Relaxed structures: amorphous Si35Al31B20P14 oxide

A learned potential made each cell by melting and quenching, and DFT then relaxed it at 0 K.

A cell of the glass, with its volume free (Al10B7O62P5Si12), relaxed in r2SCAN+rVV10:
96
Lattice="10.8886 0 0 0 10.8886 0 0 0 10.8886" pbc="T T T"
Al 2.974 2.951 0.188
Si 7.867 3.841 0.81
O 3.435 6.015 1.214
O 2.467 8.704 1.294
O 9.33 0.822 1.365
Al 6.649 7.645 1.427
O 2.387 2.642 1.741
O 8.717 4.798 1.677
O 6.753 3.116 1.789
O 5.63 6.414 2.035
O 0.824 10.767 2.083
B 4.312 6.332 2.194
O 6.842 9.233 2.195
O 8.15 7.229 2.44
Si 10.198 0.067 2.489
O 5.243 1.532 2.633
O 4.435 3.888 2.617
Al 2.184 9.867 2.62
O 3.626 10.771 2.63
O 9.496 9.548 2.805
P 5.677 2.974 2.861
Si 2.808 3.518 3.025
O 1.867 4.833 3.049
Si 8.104 8.766 3.11
Al 8.668 5.67 3.178
B 4.498 0.559 3.338
O 10.318 5.912 3.52
O 3.807 6.667 3.509
O 10.098 1.072 3.808
Si 0.83 5.549 4.078
O 6.173 3.26 4.242
O 1.896 9.187 4.19
O 2.906 2.883 4.494
O 7.912 4.921 4.547
O 4.737 0.438 4.664
O 5.733 5.736 4.717
O 1.437 6.909 4.694
O 7.96 8.641 4.684
P 4.367 6.323 4.912
B 1.442 8.203 4.941
B 6.662 4.58 5.009
O 7.427 0.458 5.343
P 10.5 0.897 5.294
O 0.818 4.461 5.306
O 1.13 0.664 5.371
O 3.423 5.393 5.654
O 4.432 7.644 5.719
Si 5.904 0.446 5.778
Al 2.533 3.859 5.905
Al 8.194 9.85 5.893
O 9.857 10.543 5.879
O 10.078 2.175 6.003
O 0.998 8.657 6.26
O 6.379 4.177 6.372
O 5.816 9.834 6.44
Al 10.698 3.699 6.56
Al 1.725 10.368 6.55
Si 4.601 8.857 6.835
O 5.572 1.602 6.865
O 10.712 6.69 6.94
O 3.284 9.741 6.886
Si 5.486 3.164 7.198
B 0.198 7.966 7.186
O 1.391 3.37 7.314
O 3.828 3.42 7.338
O 8.211 9.038 7.421
O 9.677 4.663 7.549
B 9.739 5.987 7.711
O 1.229 0.34 7.967
O 4.996 8.201 8.27
O 10.668 8.659 8.277
Al 2.525 3.231 8.567
O 8.963 6.722 8.581
Si 9.057 8.361 8.574
O 6.004 3.39 8.746
Si 1.316 0.563 9.515
O 6.443 10.107 9.541
O 4.743 5.439 9.579
O 2.464 1.807 9.739
Si 5.501 8.799 9.696
O 8.329 0.551 9.803
B 7.783 10.198 9.771
P 5.543 4.205 9.96
O 2.428 4.333 9.988
O 2.527 7.539 9.973
O 8.599 9.079 9.957
O 10.875 1.208 10.164
O 1.759 10.015 10.207
Al 3.22 5.929 10.413
O 4.12 9.417 10.415
Si 9.357 1.35 10.744
O 6.829 4.628 10.671
O 6.165 7.729 10.651
P 2.702 8.885 10.709
O 8.767 2.857 10.798
O 4.7 3.239 10.807

A cell of the glass, with its volume free (Al12B7O65P5Si12), relaxed in r2SCAN+rVV10:
101
Lattice="10.9807 0 0 0 10.9807 0 0 0 10.9807" pbc="T T T"
P 9.432 3.251 0.292
O 8.938 10.088 0.331
O 4.752 2.623 0.683
O 9.983 4.624 0.728
O 5.156 5.106 0.916
Al 10.713 9.909 0.884
O 7.958 5.687 1.252
O 4.889 9.919 1.322
B 9.247 5.6 1.429
O 9.027 2.468 1.493
B 8.224 9.642 1.525
O 10.73 0.507 1.634
P 4.812 3.802 1.615
O 7.745 8.434 1.587
Al 6.922 6.947 1.983
O 3.465 4.115 2.247
O 5.271 7.454 2.243
O 10.031 6.347 2.282
O 10.724 8.712 2.252
O 8.246 10.577 2.544
Al 9.244 1.106 2.609
O 5.886 3.613 2.654
Si 4.952 8.946 2.684
Al 0.902 1.125 2.809
O 1.338 2.787 2.809
O 2.064 10.885 2.91
P 10.775 7.434 3.073
O 1.235 6.919 3.218
O 3.476 9.061 3.359
Si 2.512 3.612 3.488
O 7.322 6.371 3.611
O 7.907 1.663 3.658
O 6 9.667 3.65
B 2.959 10.281 3.696
Al 6.622 2.756 3.936
Al 7.031 0.028 3.976
O 10.484 1.145 3.961
O 5.647 1.318 4.323
O 2.144 4.975 4.252
O 3.486 2.659 4.379
B 1.893 6.329 4.363
O 10.155 7.523 4.461
O 3.428 10.929 4.837
Si 4.176 1.347 5.044
Si 7.022 5.789 5.012
O 6.945 4.078 5.097
O 2.167 7.068 5.411
Si 10.562 1.572 5.543
O 7.774 10.728 5.571
O 1.1 2.195 5.685
O 9.519 2.75 5.833
O 5.81 6.566 5.765
O 8.434 5.739 5.945
Al 9.58 7.166 6.109
Al 8.37 3.906 6.286
O 10.493 0.253 6.448
O 0.991 9.338 6.366
O 8.633 8.566 6.516
O 4.515 1.526 6.603
O 6.226 9.146 6.632
P 7.68 9.74 6.708
O 0.869 4.609 6.762
Al 2.145 8.082 6.845
Si 1.526 3.147 6.921
Si 5.56 7.675 6.938
O 3.104 3.326 7.143
B 0.259 10.239 7.064
O 4.015 7.952 7.332
O 10.51 6.646 7.456
B 4.054 2.397 7.56
O 7.702 3.529 7.798
Si 0.743 5.715 7.961
O 2.002 6.71 8.083
O 7.893 10.42 8.057
O 0.9 2.431 8.248
O 6.394 7.092 8.178
O 0.135 10.211 8.45
O 2.148 8.997 8.703
O 4.483 2.324 8.808
Al 3.341 7.714 9.103
Si 7.505 4.239 9.191
O 8.302 5.654 9.244
O 0.663 4.796 9.338
B 1.033 9.554 9.276
Si 7.45 7.022 9.414
O 5.959 4.539 9.537
O 8.4 8.253 9.54
Si 0.939 3.209 9.674
O 3.873 6.227 9.841
Al 7.938 9.885 9.768
O 4.385 8.804 10.094
Al 3.778 1.991 10.325
O 6.336 10.334 10.344
O 8.188 3.313 10.374
Si 5.25 5.728 10.395
O 3.96 0.255 10.479
O 10.577 2.629 10.475
O 2.226 2.773 10.5
O 0.792 9.479 10.609
O 6.384 6.885 10.663
P 4.877 10.057 10.767

A cell of the glass, with its volume free (Al10B7O64P5Si13), relaxed in r2SCAN+rVV10:
99
Lattice="11.064 0 0 0 11.064 0 0 0 11.064" pbc="T T T"
O 8.207 0.946 0.136
Al 2.647 3.31 0.444
O 9.73 9.149 0.503
Si 10.653 4.249 0.604
O 1.191 4.252 0.618
O 7.268 7.573 0.643
Al 2.774 8.242 0.678
Si 0.156 9.68 0.705
O 3.363 6.684 0.899
O 3.98 4.36 0.983
O 3.929 9.5 0.952
B 4.18 5.655 1.118
O 6.242 10.87 1.103
O 2.366 1.775 1.226
O 1.201 8.601 1.254
O 0.252 0.055 1.435
O 5.524 6.106 1.674
P 6.514 7.216 1.889
Si 5.083 10.018 1.859
O 9.911 4.313 2.07
Si 1.368 0.991 2.176
O 5.844 8.629 2.477
O 2.353 11.009 3.02
O 7.356 7.034 3.143
O 0.701 2.028 3.192
O 4.726 10.876 3.166
B 3.545 0.482 3.396
Si 9.504 4.323 3.605
O 8.035 3.593 3.773
O 3.593 1.713 4.026
Al 6.818 8.432 4.143
O 10.708 10.303 4.228
B 0.079 2.397 4.381
O 9.34 5.746 4.359
O 10.414 8.008 4.421
O 10.68 3.698 4.503
O 7.664 9.884 4.515
B 0.17 9.069 4.636
O 10.121 1.471 4.819
O 6.995 1.396 4.86
Si 7.294 2.964 5.042
B 10.538 0.246 5.091
O 5.775 3.642 5.322
O 1.326 9.007 5.306
Si 2.823 1.794 5.44
Si 10.065 6.745 5.351
O 5.744 8.055 5.406
O 1.283 2.362 5.58
Si 7.251 11.039 5.579
O 2.878 0.325 6.05
O 0.377 6.194 6.064
O 3.582 2.994 6.276
O 8.039 3.37 6.397
Al 1.642 10.278 6.418
O 5.934 10.521 6.382
O 10.995 0.003 6.473
O 9.013 7.135 6.53
P 5 3.44 6.641
O 8.428 0.257 6.683
Si 5.722 8.939 6.763
Al 0.88 2.882 7.292
O 4.874 4.777 7.38
P 1.088 5.991 7.436
O 5.626 2.361 7.503
O 1.445 4.523 7.544
O 2.341 6.832 7.495
O 10.277 2.853 7.633
O 7.059 8.524 7.623
Si 9.704 10.903 7.576
Si 8.585 8.112 7.736
O 4.432 8.713 7.657
O 9.662 9.301 7.744
Si 8.838 3.499 7.777
O 1.693 9.644 8.002
O 1.679 1.664 8.236
O 8.824 4.989 8.31
O 0.151 6.457 8.536
Al 3.59 7.504 8.517
B 5.047 5.054 8.822
O 8.046 2.578 8.946
O 9.876 0.524 8.979
Al 6.26 2.544 9.146
O 4.534 6.23 9.219
B 2.527 1.567 9.276
O 8.757 7.516 9.292
Al 9.739 5.983 9.36
P 2.033 9.937 9.427
O 5.713 4.139 9.543
O 2.858 0.145 9.65
O 3.094 2.578 9.93
O 2.788 8.601 9.874
O 6.041 1.004 9.983
Al 9.284 1.758 10.044
O 7.337 9.883 10.182
O 0.742 10.001 10.219
Al 8.375 8.548 10.73
P 6.973 0.15 10.841
O 10.182 2.92 10.863
O 10.043 5.573 10.956

A cell of the glass, with its volume free (Al12B7O65P5Si12), relaxed in r2SCAN+rVV10:
101
Lattice="11.0152 0 0 0 11.0152 0 0 0 11.0152" pbc="T T T"
O 1.487 2.449 0.257
Si 5.063 4.736 0.263
Al 3.244 2.162 0.398
O 10.509 7.234 0.519
O 6.5 9.312 0.536
O 0.526 10.673 0.504
Al 0.955 6.31 0.771
Si 9.026 6.919 0.885
O 6.364 4.269 1.083
O 4.18 5.785 1.169
O 2.276 7.197 1.582
O 0.332 5.07 1.803
O 8.504 8.269 1.795
Si 6.687 8.435 1.839
O 8.924 5.505 1.851
B 3.476 6.595 1.933
O 6.507 6.857 2.025
O 3.692 1.781 2.077
Si 0.767 10.558 2.098
B 10.163 4.631 2.184
Al 7.089 5.227 2.289
O 2.153 9.818 2.319
O 10.761 9.386 2.623
O 0.441 0.898 2.917
O 9.975 3.487 2.861
Si 9.237 9.292 2.945
O 8.494 10.691 2.963
O 5.95 1.15 3.084
P 4.454 1.262 3.244
O 3.788 7.04 3.237
Al 2.253 8.315 3.182
O 6.265 9.216 3.172
Al 0.178 2.449 3.596
Al 6.898 10.779 3.64
O 3.937 10.907 3.675
O 6.862 4.548 3.842
O 0.951 7.287 3.85
O 1.838 2.983 3.961
O 9.026 8.403 4.286
O 3.695 4.591 4.446
O 4.184 2.212 4.473
O 2.952 9.023 4.727
P 3.047 3.276 4.809
Al 3.941 6.278 4.831
B 1.217 6.4 4.78
B 3.706 10.102 4.787
O 0.579 5.203 4.98
Si 7.607 4.134 5.175
O 9.054 4.877 5.242
O 7.892 2.539 5.387
O 10.522 2.732 5.431
B 8.334 8.175 5.397
O 7.124 10.701 5.363
O 2.368 6.613 5.61
O 7.555 7.11 5.614
Si 10.483 4.455 5.848
O 4.343 10.552 5.938
B 8.239 10.492 6.026
O 5.036 6.719 6.095
O 9.268 0.355 6.2
Si 9.168 1.98 6.244
O 2.786 3.125 6.282
O 6.766 4.743 6.454
O 8.463 9.097 6.476
Si 6.502 6.324 6.577
Al 2.318 7.65 7.05
O 0.652 8.318 7.16
O 10.574 4.736 7.402
P 3.733 10.429 7.377
O 2.652 0.489 7.456
O 3.237 9.023 7.556
O 9.172 2.485 7.731
Al 2.999 2.23 7.794
O 7.039 6.847 8.117
O 2.552 6.406 8.233
Al 8.13 8.377 8.15
O 4.629 2.211 8.362
O 4.854 10.66 8.373
O 9.695 7.695 8.532
Al 9.594 3.92 8.616
P 0.045 8.384 8.561
O 1.691 2.793 8.793
O 7.402 9.626 8.905
O 10.855 9.821 9.06
O 8.173 4.698 9.175
Si 4.963 1.005 9.403
B 1.844 6.471 9.351
O 1.028 7.713 9.521
O 10.979 1.245 9.632
Si 7.201 5.86 9.573
P 0.734 2.556 9.952
O 10.663 3.624 9.994
O 5.678 5.557 9.971
O 6.365 0.876 10.138
Si 10.496 10.86 10.328
O 3.696 0.857 10.398
O 1.74 5.653 10.387
Al 7.293 10.437 10.404
O 7.973 6.817 10.667
O 8.994 10.759 10.795
O 4.089 3.556 10.911

A cell of the glass, with its volume free (Al11B8O67P5Si13), relaxed in r2SCAN+rVV10:
104
Lattice="11.5258 0 0 0 11.5258 0 0 0 11.5258" pbc="T T T"
O 1.393 4.5 0.064
B 9.098 10.845 0.311
P 2.997 8.348 0.58
O 7.729 5.591 0.691
O 6.783 8.168 0.885
Si 5.027 4.04 1.015
O 4.95 5.664 1.08
O 3.542 3.358 1.197
O 3.689 9.564 1.247
O 0.428 6.388 1.352
Al 6.458 6.525 1.387
Si 2.05 3.827 1.456
O 8.878 10.979 1.592
O 2.586 7.389 1.739
B 1.699 6.32 1.925
O 1.105 2.646 1.973
O 5.981 3.634 2.291
O 2.133 5.159 2.45
B 4.377 9.754 2.466
O 5.432 10.618 2.546
O 10.455 1.348 2.918
O 6.536 6.252 3.144
Al 9.471 11.502 3.118
Si 0.105 2.366 3.242
Si 6.158 4.621 3.541
O 3.932 9.029 3.523
O 11.063 3.81 3.654
Si 6.51 10.564 3.793
O 7.861 0.031 3.97
O 6.968 9.052 3.956
O 10.461 10.282 3.979
O 4.777 4.703 4.346
O 7.466 4.202 4.38
O 1.006 1.856 4.475
O 0.173 6.199 4.494
Al 6.773 7.44 4.483
O 2.957 0.199 4.953
Si 11.181 4.749 4.95
Si 3.869 8.409 5.018
O 2.75 7.17 5.103
O 5.807 11.291 5.111
O 5.126 7.344 5.164
O 0.617 8.817 5.193
Al 4.057 5.874 5.33
P 11.209 9.99 5.262
Si 1.624 0.846 5.534
O 7.814 6.609 5.541
O 9.719 4.795 5.628
Si 8.163 5.051 5.588
Al 1.005 7.155 5.655
Al 7.468 0.393 5.801
O 0.438 11.205 5.773
Al 4.243 11.162 5.974
O 0.622 4.171 6.137
O 3.849 9.475 6.158
O 9.248 0.385 6.446
O 7.039 1.953 6.444
O 10.143 9.57 6.356
O 7.626 10.224 6.596
O 7.477 4.4 6.919
O 3.826 5.31 6.898
O 1.87 1.464 7.009
P 9.05 10.519 7.048
O 0.798 6.489 7.241
O 4.311 0.508 7.447
P 7.404 2.966 7.537
Si 0.589 4.907 7.622
Si 3.039 1.178 8.14
B 4.062 5.853 8.096
O 8.722 2.631 8.185
O 4.336 7.113 8.4
O 6.231 3.092 8.492
O 1.854 4.375 8.508
O 10.828 4.501 8.46
O 9.225 10.264 8.512
O 3.432 2.595 8.826
B 3.053 3.872 8.79
O 4.094 4.815 9.136
O 0.293 10.754 9.067
O 2.409 0.252 9.297
Al 9.655 3.653 9.407
B 1.073 0.18 9.596
Al 5.806 4.26 9.711
O 8.235 4.619 9.773
Al 10.393 10.106 9.806
Al 5.179 7.51 9.852
O 6.227 6.016 10.048
O 6.268 8.844 9.956
O 0.538 1.156 10.439
O 8.419 7.387 10.414
O 0.949 6.729 10.549
O 11.037 8.653 10.503
O 10.003 2.357 10.55
B 10.726 1.279 10.698
Si 7.861 5.88 10.656
B 0.658 8.098 10.78
Si 7.47 8.602 10.995
O 8.553 9.853 11.041
O 10.091 11.497 11.044
O 10.495 5.166 11.137
O 3.905 7.72 11.108
O 5.62 3.457 11.191
O 1.697 8.848 11.428
P 0.308 5.628 11.476

A cell of the glass, with its volume free (Al12B7O67P5Si13), relaxed in r2SCAN+rVV10:
104
Lattice="11.4402 0 0 0 11.4402 0 0 0 11.4402" pbc="T T T"
Si 8.252 2.283 0.027
O 7.521 0.836 0.153
O 9.845 2.164 0.156
O 4.425 0.51 0.381
O 0.305 8.306 0.39
O 1.664 4.091 0.568
P 8.762 7.282 0.97
O 8.441 5.817 1.068
O 0.187 5.862 1.149
O 7.518 8.077 1.231
O 7.742 3.148 1.366
Al 6.604 9.545 1.449
B 0.995 4.796 1.46
Al 7.006 4.844 1.538
Si 0.019 7.375 1.686
O 5.06 8.924 1.948
O 9.846 7.615 2.037
O 5.548 5.594 2.112
O 7.672 10.472 2.508
O 1.067 4.491 2.845
O 10.153 3.787 2.918
Al 8.534 3.132 3.006
B 4.59 5.566 3.035
O 0.816 7.607 3.024
Si 4.061 8.312 3.038
O 3.77 6.701 3.124
O 2.724 9.173 3.29
O 7.509 4.523 3.388
P 11.278 4.334 3.764
O 4.421 4.444 3.866
P 7.669 10.28 4.011
O 8.384 1.849 4.104
Si 1.398 8.668 4.117
O 7.314 8.687 4.144
O 10.884 5.706 4.396
O 4.84 8.593 4.487
O 0.291 9.74 4.497
B 5.016 3.497 4.642
O 6.486 11.016 4.593
O 4.922 2.165 4.685
O 8.977 10.37 4.729
O 0.209 3.433 4.904
Al 7.225 5.176 4.973
O 6.275 6.655 5.043
P 6.166 8.136 5.04
B 8.46 1.613 5.46
O 1.88 7.897 5.48
Al 5.858 0.947 5.572
Al 10.377 9.555 5.582
O 5.944 4.075 5.683
O 8.665 5.543 5.787
Si 10.111 6.219 5.811
O 10.121 7.809 5.832
O 9.675 1.435 6.071
O 7.331 1.55 6.211
O 6.295 8.821 6.391
Al 0.571 3.94 6.539
O 2.141 4.551 6.635
O 3.693 9.135 6.886
O 5.209 11.308 6.944
O 10.958 5.427 7.047
Si 2.345 8.226 7.006
O 10.589 10.34 7.111
Si 5.524 3.926 7.336
Si 5.14 9.672 7.261
Si 10.04 2.034 7.527
O 0.112 2.599 7.467
O 5.061 2.427 7.628
O 4.462 5.086 7.579
O 9.047 3.332 7.723
Si 2.884 5.273 7.849
O 2.647 6.878 7.82
O 1.285 9.075 7.844
O 6.769 4.448 8.155
Si 0.128 10.098 8.341
Al 5.139 0.92 8.482
O 5.635 9.362 8.706
Si 8.161 4.083 8.849
O 9.924 1.283 8.948
Al 10.597 5.474 8.906
O 0.88 11.422 8.924
O 8.902 5.453 9.205
O 2.501 4.622 9.271
O 3.703 0.486 9.373
O 6.414 0.472 9.531
O 11.358 6.875 9.542
O 10.791 9.454 9.629
O 11.195 4.056 9.803
B 1.343 0.644 9.995
Al 10.698 2.327 10.102
O 7.878 3.113 10.13
O 1.036 1.991 10.196
Al 1.453 3.787 10.319
Al 5.288 9.096 10.33
Si 10.884 8.085 10.45
B 6.765 0.075 10.749
O 5.399 7.379 10.669
O 3.746 9.772 10.703
P 3.56 11.308 10.819
B 5.811 6.218 10.945
O 2.017 0.034 11.043
O 9.347 7.705 11.045
O 6.275 5.089 11.228
O 6.485 10.158 11.222
